Relaxed structures: R-3m Ti5Al2C3(0001) on P63/mmc Ru(10-10)

8 cells of Ti5Al2C3(0001) on 6 of Ru(10-10), with [10-10] along [1-210]; the film is strained by +4.5% and +1.8% in the plane and −1.6% along its normal. The learned potential PET-MAD placed the film on the substrate, for up to three pairs of terminations. DFT then relaxed up to 6 Å on each side of the interface, with the rest of the substrate held and the rest of the film rigid, and the same atoms of each slab alone.

The interface (16 Al, 24 C, 60 Ru and 40 Ti atoms), relaxed in r2SCAN+rVV10:
140
Lattice="5.3983 0 0 0 12.8008 0 0 0 40.32" pbc="T T F"
Ru 0.001 3.196 7.411
Ru 2.7 3.196 7.411
Ru 0.001 7.463 7.411
Ru 2.7 7.463 7.411
Ru 0.001 11.73 7.411
Ru 2.7 11.73 7.411
Ru 1.352 1.063 8.073
Ru 4.051 1.063 8.073
Ru 1.352 5.33 8.073
Ru 4.051 5.33 8.073
Ru 1.352 9.597 8.073
Ru 4.051 9.597 8.073
Ru 1.349 3.199 9.596
Ru 4.048 3.199 9.596
Ru 1.349 7.466 9.596
Ru 4.048 7.466 9.596
Ru 1.349 11.732 9.596
Ru 4.048 11.732 9.596
Ru 0 1.065 10.366
Ru 2.699 1.065 10.366
Ru 0 5.331 10.366
Ru 2.699 5.331 10.366
Ru 0 9.598 10.366
Ru 2.699 9.598 10.366
Ru 2.698 3.2 11.95
Ru 5.397 3.2 11.95
Ru 2.698 7.466 11.95
Ru 5.397 7.466 11.95
Ru 2.698 11.733 11.95
Ru 5.397 11.733 11.95
Ru 1.345 1.065 12.725
Ru 4.047 1.067 12.722
Ru 1.348 5.332 12.722
Ru 4.045 5.334 12.725
Ru 1.346 9.601 12.728
Ru 4.045 9.598 12.728
Ru 1.347 3.198 14.304
Ru 4.046 3.201 14.304
Ru 1.347 7.47 14.301
Ru 4.051 7.469 14.31
Ru 1.352 11.73 14.31
Ru 4.046 11.73 14.301
Ru 2.705 1.056 15.041
Ru 5.394 1.06 15.013
Ru 0.006 5.343 15.041
Ru 2.695 5.339 15.013
Ru 0.001 9.596 15.036
Ru 2.7 9.603 15.036
Ru 2.688 3.203 16.591
Ru 5.386 3.196 16.59
Ru 2.682 7.46 16.564
Ru 5.382 11.74 16.564
Ru 0 7.461 16.667
Ru 2.7 11.739 16.667
Ru 1.304 1.064 17.329
Ru 4.06 1.083 17.332
Ru 1.361 5.316 17.332
Ru 4.003 5.335 17.329
Ru 1.331 9.619 17.35
Ru 4.029 9.58 17.35
Ti 2.827 7.211 19.301
Ti 0.128 11.995 19.301
Ti 2.759 0.806 19.441
Ti 0.13 2.369 19.366
Ti 2.829 4.036 19.367
Ti 0.06 5.599 19.441
Ti 0.088 8.833 19.427
Ti 2.788 10.373 19.427
C 4.62 0.79 20.462
C 1.907 2.424 20.472
C 4.606 3.982 20.473
C 1.921 5.615 20.462
C 4.59 7.215 20.466
C 1.912 8.783 20.487
C 4.611 10.423 20.487
C 1.89 11.99 20.466
Ti 0.992 0.794 21.734
Ti 3.709 2.404 21.729
Ti 1.01 4.001 21.73
Ti 3.691 5.611 21.734
Ti 1.014 7.204 21.719
Ti 3.699 8.795 21.742
Ti 1 10.411 21.742
Ti 3.713 12.002 21.719
C 2.8 0.805 23.018
C 0.102 2.403 23.021
C 2.801 4.002 23.021
C 0.101 5.601 23.018
C 2.804 7.203 23.021
C 0.1 8.804 23.024
C 2.799 10.402 23.024
C 0.104 12.003 23.021
Ti 4.602 0.803 24.067
Ti 1.903 2.403 24.067
Ti 4.602 4.003 24.067
Ti 1.903 5.603 24.067
Ti 4.602 7.203 24.067
Ti 1.903 8.803 24.067
Ti 4.602 10.403 24.067
Ti 1.903 12.003 24.067
Al 1.011 0.801 26.33
Al 3.71 2.401 26.33
Al 1.011 4.002 26.33
Al 3.71 5.602 26.33
Al 1.011 7.202 26.33
Al 3.71 8.802 26.33
Al 1.011 10.402 26.33
Al 3.71 12.002 26.33
Ti 4.602 0.799 28.547
Ti 1.903 2.399 28.547
Ti 4.602 3.999 28.547
Ti 1.903 5.599 28.547
Ti 4.602 7.199 28.547
Ti 1.903 8.799 28.547
Ti 4.602 10.399 28.547
Ti 1.903 11.999 28.547
C 2.803 0.799 29.671
C 0.104 2.399 29.671
C 2.803 3.999 29.671
C 0.104 5.6 29.671
C 2.803 7.2 29.671
C 0.104 8.8 29.671
C 2.803 10.4 29.671
C 0.104 12 29.671
Ti 1.003 0.799 30.804
Ti 3.702 2.399 30.804
Ti 1.003 3.999 30.804
Ti 3.702 5.599 30.804
Ti 1.003 7.199 30.804
Ti 3.702 8.799 30.804
Ti 1.003 10.399 30.804
Ti 3.702 11.999 30.804
Al 4.597 0.8 32.995
Al 1.897 2.401 32.995
Al 4.597 4.001 32.995
Al 1.897 5.601 32.995
Al 4.597 7.201 32.995
Al 1.897 8.801 32.995
Al 4.597 10.401 32.995
Al 1.897 12.001 32.995

The strained slab of R-3m Ti5Al2C3(0001) alone (16 Al, 24 C and 40 Ti atoms), relaxed in r2SCAN+rVV10:
80
Lattice="5.3983 0 0 0 12.8008 0 0 0 26.88" pbc="T T F"
Ti 2.768 0.8 6.655
Ti 0.068 2.4 6.655
Ti 2.768 4 6.655
Ti 0.068 5.601 6.655
Ti 2.768 7.201 6.655
Ti 0.068 8.801 6.655
Ti 2.768 10.401 6.655
Ti 0.068 12.001 6.655
C 4.573 0.8 7.615
C 1.874 2.4 7.615
C 4.573 4 7.615
C 1.874 5.601 7.615
C 4.573 7.201 7.615
C 1.874 8.801 7.615
C 4.573 10.401 7.615
C 1.874 12.001 7.615
Ti 0.972 0.801 8.944
Ti 3.671 2.401 8.944
Ti 0.972 4.001 8.944
Ti 3.671 5.601 8.944
Ti 0.972 7.201 8.944
Ti 3.671 8.801 8.944
Ti 0.972 10.401 8.944
Ti 3.671 12.001 8.944
C 2.77 0.8 10.207
C 0.071 2.401 10.207
C 2.77 4.001 10.207
C 0.071 5.601 10.207
C 2.77 7.201 10.207
C 0.071 8.801 10.207
C 2.77 10.401 10.207
C 0.071 12.001 10.207
Ti 4.572 0.8 11.248
Ti 1.873 2.4 11.248
Ti 4.572 4.001 11.248
Ti 1.873 5.601 11.248
Ti 4.572 7.201 11.248
Ti 1.873 8.801 11.248
Ti 4.572 10.401 11.248
Ti 1.873 12.001 11.248
Al 0.982 0.799 13.511
Al 3.681 2.399 13.511
Al 0.982 3.999 13.511
Al 3.681 5.599 13.511
Al 0.982 7.2 13.511
Al 3.681 8.8 13.511
Al 0.982 10.4 13.511
Al 3.681 12 13.511
Ti 4.573 0.796 15.728
Ti 1.874 2.397 15.728
Ti 4.573 3.997 15.728
Ti 1.874 5.597 15.728
Ti 4.573 7.197 15.728
Ti 1.874 8.797 15.728
Ti 4.573 10.397 15.728
Ti 1.874 11.997 15.728
C 2.774 0.797 16.852
C 0.075 2.397 16.852
C 2.774 3.997 16.852
C 0.075 5.597 16.852
C 2.774 7.197 16.852
C 0.075 8.798 16.852
C 2.774 10.398 16.852
C 0.075 11.998 16.852
Ti 0.974 0.797 17.986
Ti 3.673 2.397 17.986
Ti 0.974 3.997 17.986
Ti 3.673 5.597 17.986
Ti 0.974 7.197 17.986
Ti 3.673 8.797 17.986
Ti 0.974 10.397 17.986
Ti 3.673 11.997 17.986
Al 4.567 0.798 20.177
Al 1.868 2.398 20.177
Al 4.567 3.998 20.177
Al 1.868 5.599 20.177
Al 4.567 7.199 20.177
Al 1.868 8.799 20.177
Al 4.567 10.399 20.177
Al 1.868 11.999 20.177

The interface (16 Al, 24 C, 60 Ru and 40 Ti atoms), relaxed in r2SCAN+rVV10:
140
Lattice="5.3983 0 0 0 12.8008 0 0 0 38.4" pbc="T T F"
Ru 0.001 3.196 6.606
Ru 2.7 3.196 6.606
Ru 0.001 7.463 6.606
Ru 2.7 7.463 6.606
Ru 0.001 11.73 6.606
Ru 2.7 11.73 6.606
Ru 1.352 1.063 7.268
Ru 4.051 1.063 7.268
Ru 1.352 5.33 7.268
Ru 4.051 5.33 7.268
Ru 1.352 9.597 7.268
Ru 4.051 9.597 7.268
Ru 1.349 3.199 8.792
Ru 4.048 3.199 8.792
Ru 1.349 7.466 8.792
Ru 4.048 7.466 8.792
Ru 1.349 11.732 8.792
Ru 4.048 11.732 8.792
Ru 0 1.065 9.561
Ru 2.699 1.065 9.561
Ru 0 5.331 9.561
Ru 2.699 5.331 9.561
Ru 0 9.598 9.561
Ru 2.699 9.598 9.561
Ru 2.698 3.2 11.146
Ru 5.397 3.2 11.146
Ru 2.698 7.466 11.146
Ru 5.397 7.466 11.146
Ru 2.698 11.733 11.146
Ru 5.397 11.733 11.146
Ru 1.349 1.06 11.915
Ru 4.049 1.061 11.916
Ru 1.35 5.338 11.917
Ru 4.048 5.338 11.916
Ru 1.349 9.599 11.915
Ru 4.048 9.6 11.914
Ru 1.349 3.196 13.471
Ru 4.048 3.204 13.471
Ru 1.361 7.473 13.505
Ru 4.035 7.471 13.492
Ru 1.335 11.728 13.492
Ru 4.06 11.726 13.504
Ru 2.7 1.064 14.238
Ru 0 5.335 14.241
Ru 5.394 1.052 14.27
Ru 2.696 5.348 14.273
Ru 2.695 9.596 14.27
Ru 5.394 9.603 14.268
Ru 2.697 3.215 15.704
Ru 5.396 3.184 15.704
Ru 5.373 7.449 15.72
Ru 2.674 11.75 15.721
Ru 2.713 7.438 15.846
Ru 0.013 11.763 15.841
Ru 1.341 9.549 16.543
Ru 4.043 9.653 16.545
Ru 1.37 1.141 16.571
Ru 4.024 1.094 16.595
Ru 1.324 5.305 16.598
Ru 4.069 5.257 16.579
Al 2.721 2.746 18.218
Al 0.022 3.656 18.217
Al 0.025 7.25 18.19
Al 2.727 11.993 18.193
Al 2.792 8.729 18.45
Al 0.096 10.514 18.439
Al 0.07 0.503 18.511
Al 2.765 5.949 18.5
Ti 3.664 0.819 20.55
Ti 0.964 5.62 20.546
Ti 0.98 2.405 20.574
Ti 3.677 4.029 20.568
Ti 3.689 7.249 20.643
Ti 0.972 8.807 20.599
Ti 3.671 10.432 20.6
Ti 0.99 11.989 20.644
C 1.88 0.822 21.696
C 4.572 2.419 21.683
C 1.874 4.019 21.68
C 4.579 5.615 21.691
C 1.868 7.212 21.724
C 4.58 8.835 21.734
C 1.881 10.402 21.734
C 4.568 12.026 21.726
Ti 0.068 0.829 22.826
Ti 2.779 2.422 22.813
Ti 0.079 4.017 22.811
Ti 2.767 5.608 22.823
Ti 0.082 7.208 22.84
Ti 2.782 12.029 22.841
Ti 2.773 8.82 22.851
Ti 0.074 10.417 22.852
Al 3.66 0.819 25.077
Al 0.961 2.419 25.077
Al 3.66 4.019 25.077
Al 0.961 5.619 25.077
Al 3.66 7.219 25.077
Al 0.961 8.819 25.077
Al 3.66 10.419 25.077
Al 0.961 12.019 25.077
Ti 0.064 0.818 27.341
Ti 2.763 2.418 27.341
Ti 0.064 4.018 27.341
Ti 2.763 5.618 27.341
Ti 0.064 7.218 27.341
Ti 2.763 8.818 27.341
Ti 0.064 10.418 27.341
Ti 2.763 12.019 27.341
C 1.867 0.818 28.38
C 4.566 2.418 28.38
C 1.867 4.018 28.38
C 4.566 5.618 28.38
C 1.867 7.218 28.38
C 4.566 8.818 28.38
C 1.867 10.418 28.38
C 4.566 12.018 28.38
Ti 3.667 0.818 29.629
Ti 0.967 2.418 29.629
Ti 3.667 4.018 29.629
Ti 0.967 5.618 29.629
Ti 3.667 7.218 29.629
Ti 0.967 8.818 29.629
Ti 3.667 10.418 29.629
Ti 0.967 12.018 29.629
C 0.066 0.817 30.963
C 2.766 2.417 30.963
C 0.066 4.017 30.963
C 2.766 5.617 30.963
C 0.066 7.217 30.963
C 2.766 8.817 30.963
C 0.066 10.418 30.963
C 2.766 12.018 30.963
Ti 1.874 0.817 31.885
Ti 4.573 2.417 31.885
Ti 1.874 4.017 31.885
Ti 4.573 5.617 31.885
Ti 1.874 7.217 31.885
Ti 4.573 8.817 31.885
Ti 1.874 10.418 31.885
Ti 4.573 12.018 31.885

The strained slab of R-3m Ti5Al2C3(0001) alone (16 Al, 24 C and 40 Ti atoms), relaxed in r2SCAN+rVV10:
80
Lattice="5.3983 0 0 0 12.8008 0 0 0 26.88" pbc="T T F"
Al 0.1 0.82 6.696
Al 2.799 2.42 6.696
Al 0.1 4.02 6.696
Al 2.799 5.62 6.696
Al 0.1 7.22 6.696
Al 2.799 8.82 6.696
Al 0.1 10.421 6.696
Al 2.799 12.021 6.696
Ti 3.684 0.819 8.872
Ti 0.985 2.419 8.872
Ti 3.684 4.019 8.872
Ti 0.985 5.62 8.872
Ti 3.684 7.22 8.872
Ti 0.985 8.82 8.872
Ti 3.684 10.42 8.872
Ti 0.985 12.02 8.872
C 1.886 0.819 10.014
C 4.585 2.419 10.014
C 1.886 4.019 10.014
C 4.585 5.62 10.014
C 1.886 7.22 10.014
C 4.585 8.82 10.014
C 1.886 10.42 10.014
C 4.585 12.02 10.014
Ti 0.086 0.819 11.123
Ti 2.786 2.419 11.123
Ti 0.086 4.019 11.123
Ti 2.786 5.62 11.123
Ti 0.086 7.22 11.123
Ti 2.786 8.82 11.123
Ti 0.086 10.42 11.123
Ti 2.786 12.02 11.123
Al 3.672 0.818 13.369
Al 0.973 2.418 13.369
Al 3.672 4.019 13.369
Al 0.973 5.619 13.369
Al 3.672 7.219 13.369
Al 0.973 8.819 13.369
Al 3.672 10.419 13.369
Al 0.973 12.019 13.369
Ti 0.076 0.818 15.632
Ti 2.775 2.418 15.632
Ti 0.076 4.018 15.632
Ti 2.775 5.618 15.632
Ti 0.076 7.218 15.632
Ti 2.775 8.818 15.632
Ti 0.076 10.418 15.632
Ti 2.775 12.018 15.632
C 1.879 0.818 16.671
C 4.578 2.418 16.671
C 1.879 4.018 16.671
C 4.578 5.618 16.671
C 1.879 7.218 16.671
C 4.578 8.818 16.671
C 1.879 10.418 16.671
C 4.578 12.018 16.671
Ti 3.678 0.817 17.921
Ti 0.979 2.417 17.921
Ti 3.678 4.018 17.921
Ti 0.979 5.618 17.921
Ti 3.678 7.218 17.921
Ti 0.979 8.818 17.921
Ti 3.678 10.418 17.921
Ti 0.979 12.018 17.921
C 0.078 0.817 19.255
C 2.777 2.417 19.255
C 0.078 4.017 19.255
C 2.777 5.617 19.255
C 0.078 7.217 19.255
C 2.777 8.817 19.255
C 0.078 10.417 19.255
C 2.777 12.017 19.255
Ti 1.886 0.817 20.177
Ti 4.585 2.417 20.177
Ti 1.886 4.017 20.177
Ti 4.585 5.617 20.177
Ti 1.886 7.217 20.177
Ti 4.585 8.817 20.177
Ti 1.886 10.417 20.177
Ti 4.585 12.017 20.177

The interface (16 Al, 24 C, 60 Ru and 40 Ti atoms), relaxed in r2SCAN+rVV10:
140
Lattice="5.3983 0 0 0 12.8008 0 0 0 38.4" pbc="T T F"
Ru 0.001 3.196 6.578
Ru 2.7 3.196 6.578
Ru 0.001 7.463 6.578
Ru 2.7 7.463 6.578
Ru 0.001 11.73 6.578
Ru 2.7 11.73 6.578
Ru 1.352 1.063 7.239
Ru 4.051 1.063 7.239
Ru 1.352 5.33 7.239
Ru 4.051 5.33 7.239
Ru 1.352 9.597 7.239
Ru 4.051 9.597 7.239
Ru 1.349 3.199 8.763
Ru 4.048 3.199 8.763
Ru 1.349 7.466 8.763
Ru 4.048 7.466 8.763
Ru 1.349 11.732 8.763
Ru 4.048 11.732 8.763
Ru 0 1.065 9.533
Ru 2.699 1.065 9.533
Ru 0 5.331 9.533
Ru 2.699 5.331 9.533
Ru 0 9.598 9.533
Ru 2.699 9.598 9.533
Ru 2.698 3.2 11.117
Ru 5.397 3.2 11.117
Ru 2.698 7.466 11.117
Ru 5.397 7.466 11.117
Ru 2.698 11.733 11.117
Ru 5.397 11.733 11.117
Ru 1.349 1.061 11.886
Ru 4.05 1.062 11.886
Ru 1.351 5.337 11.886
Ru 4.048 5.338 11.886
Ru 1.349 9.6 11.886
Ru 4.048 9.599 11.887
Ru 1.352 3.2 13.444
Ru 4.051 3.198 13.444
Ru 1.363 7.471 13.464
Ru 4.038 7.472 13.475
Ru 1.339 11.727 13.475
Ru 4.062 11.728 13.464
Ru 0.005 1.052 14.243
Ru 2.702 1.063 14.21
Ru 0.002 5.336 14.209
Ru 2.704 5.346 14.243
Ru 0.003 9.606 14.245
Ru 2.701 9.594 14.244
Ru 0.007 3.186 15.678
Ru 2.706 3.213 15.679
Ru 0.022 7.456 15.691
Ru 2.721 11.743 15.691
Ru 2.69 7.442 15.81
Ru 5.389 11.757 15.812
Ru 4.032 1.134 16.539
Ru 1.332 5.265 16.537
Ru 1.356 9.639 16.529
Ru 4.054 9.559 16.527
Ru 1.379 1.094 16.562
Ru 4.078 5.304 16.562
Al 2.685 2.722 18.195
Al 5.385 3.672 18.194
Al 0.01 7.198 18.162
Al 2.711 11.994 18.161
Al 2.624 8.644 18.401
Al 5.322 10.546 18.403
Al 5.344 0.518 18.485
Al 2.643 5.868 18.488
Ti 1.757 0.794 20.546
Ti 4.456 5.595 20.546
Ti 4.448 2.392 20.57
Ti 1.749 3.998 20.571
Ti 1.743 7.214 20.623
Ti 4.456 8.781 20.57
Ti 1.757 10.409 20.569
Ti 4.442 11.976 20.623
C 3.544 0.8 21.608
C 0.855 2.393 21.606
C 3.554 3.996 21.606
C 0.845 5.589 21.608
C 3.564 7.189 21.628
C 0.848 8.813 21.626
C 3.547 10.377 21.625
C 0.865 12.001 21.628
Ti 5.355 0.799 22.899
Ti 2.648 2.395 22.89
Ti 5.347 3.994 22.89
Ti 2.656 5.591 22.899
Ti 5.345 7.191 22.9
Ti 2.653 8.8 22.903
Ti 5.352 10.39 22.903
Ti 2.646 11.999 22.9
C 1.749 0.795 24.175
C 4.448 2.395 24.175
C 1.749 3.995 24.175
C 4.448 5.595 24.175
C 1.749 7.195 24.175
C 4.448 8.795 24.175
C 1.749 10.395 24.175
C 4.448 11.995 24.175
Ti 3.551 0.794 25.219
Ti 0.851 2.394 25.219
Ti 3.551 3.994 25.219
Ti 0.851 5.594 25.219
Ti 3.551 7.194 25.219
Ti 0.851 8.795 25.219
Ti 3.551 10.395 25.219
Ti 0.851 11.995 25.219
Al 5.358 0.793 27.482
Al 2.659 2.393 27.482
Al 5.358 3.993 27.482
Al 2.659 5.593 27.482
Al 5.358 7.193 27.482
Al 2.659 8.793 27.482
Al 5.358 10.393 27.482
Al 2.659 11.994 27.482
Ti 3.547 0.79 29.702
Ti 0.848 2.39 29.702
Ti 3.547 3.99 29.702
Ti 0.848 5.591 29.702
Ti 3.547 7.191 29.702
Ti 0.848 8.791 29.702
Ti 3.547 10.391 29.702
Ti 0.848 11.991 29.702
C 1.747 0.791 30.843
C 4.446 2.391 30.843
C 1.747 3.991 30.843
C 4.446 5.591 30.843
C 1.747 7.191 30.843
C 4.446 8.791 30.843
C 1.747 10.391 30.843
C 4.446 11.991 30.843
Ti 5.343 0.791 31.9
Ti 2.644 2.391 31.9
Ti 5.343 3.991 31.9
Ti 2.644 5.591 31.9
Ti 5.343 7.192 31.9
Ti 2.644 8.792 31.9
Ti 5.343 10.392 31.9
Ti 2.644 11.992 31.9

The strained slab of R-3m Ti5Al2C3(0001) alone (16 Al, 24 C and 40 Ti atoms), relaxed in r2SCAN+rVV10:
80
Lattice="5.3983 0 0 0 12.8008 0 0 0 26.88" pbc="T T F"
Al 5.353 0.795 6.667
Al 2.654 2.395 6.667
Al 5.353 3.995 6.667
Al 2.654 5.595 6.667
Al 5.353 7.195 6.667
Al 2.654 8.796 6.667
Al 5.353 10.396 6.667
Al 2.654 11.996 6.667
Ti 1.766 0.795 8.87
Ti 4.465 2.395 8.87
Ti 1.766 3.995 8.87
Ti 4.465 5.595 8.87
Ti 1.766 7.195 8.87
Ti 4.465 8.795 8.87
Ti 1.766 10.395 8.87
Ti 4.465 11.995 8.87
C 3.565 0.795 9.927
C 0.866 2.395 9.927
C 3.565 3.995 9.927
C 0.866 5.595 9.927
C 3.565 7.195 9.927
C 0.866 8.795 9.927
C 3.565 10.395 9.927
C 0.866 11.995 9.927
Ti 5.363 0.795 11.195
Ti 2.664 2.395 11.195
Ti 5.363 3.995 11.195
Ti 2.664 5.595 11.195
Ti 5.363 7.195 11.195
Ti 2.664 8.795 11.195
Ti 5.363 10.395 11.195
Ti 2.664 11.995 11.195
C 1.762 0.795 12.478
C 4.462 2.395 12.478
C 1.762 3.995 12.478
C 4.462 5.595 12.478
C 1.762 7.195 12.478
C 4.462 8.795 12.478
C 1.762 10.395 12.478
C 4.462 11.995 12.478
Ti 3.564 0.794 13.522
Ti 0.865 2.394 13.522
Ti 3.564 3.994 13.522
Ti 0.865 5.594 13.522
Ti 3.564 7.194 13.522
Ti 0.865 8.795 13.522
Ti 3.564 10.395 13.522
Ti 0.865 11.995 13.522
Al 5.372 0.793 15.785
Al 2.672 2.393 15.785
Al 5.372 3.993 15.785
Al 2.672 5.593 15.785
Al 5.372 7.193 15.785
Al 2.672 8.793 15.785
Al 5.372 10.393 15.785
Al 2.672 11.994 15.785
Ti 3.561 0.79 18.005
Ti 0.861 2.39 18.005
Ti 3.561 3.99 18.005
Ti 0.861 5.591 18.005
Ti 3.561 7.191 18.005
Ti 0.861 8.791 18.005
Ti 3.561 10.391 18.005
Ti 0.861 11.991 18.005
C 1.76 0.791 19.146
C 4.46 2.391 19.146
C 1.76 3.991 19.146
C 4.46 5.591 19.146
C 1.76 7.191 19.146
C 4.46 8.791 19.146
C 1.76 10.391 19.146
C 4.46 11.991 19.146
Ti 5.356 0.791 20.203
Ti 2.657 2.391 20.203
Ti 5.356 3.991 20.203
Ti 2.657 5.591 20.203
Ti 5.356 7.192 20.203
Ti 2.657 8.792 20.203
Ti 5.356 10.392 20.203
Ti 2.657 11.992 20.203
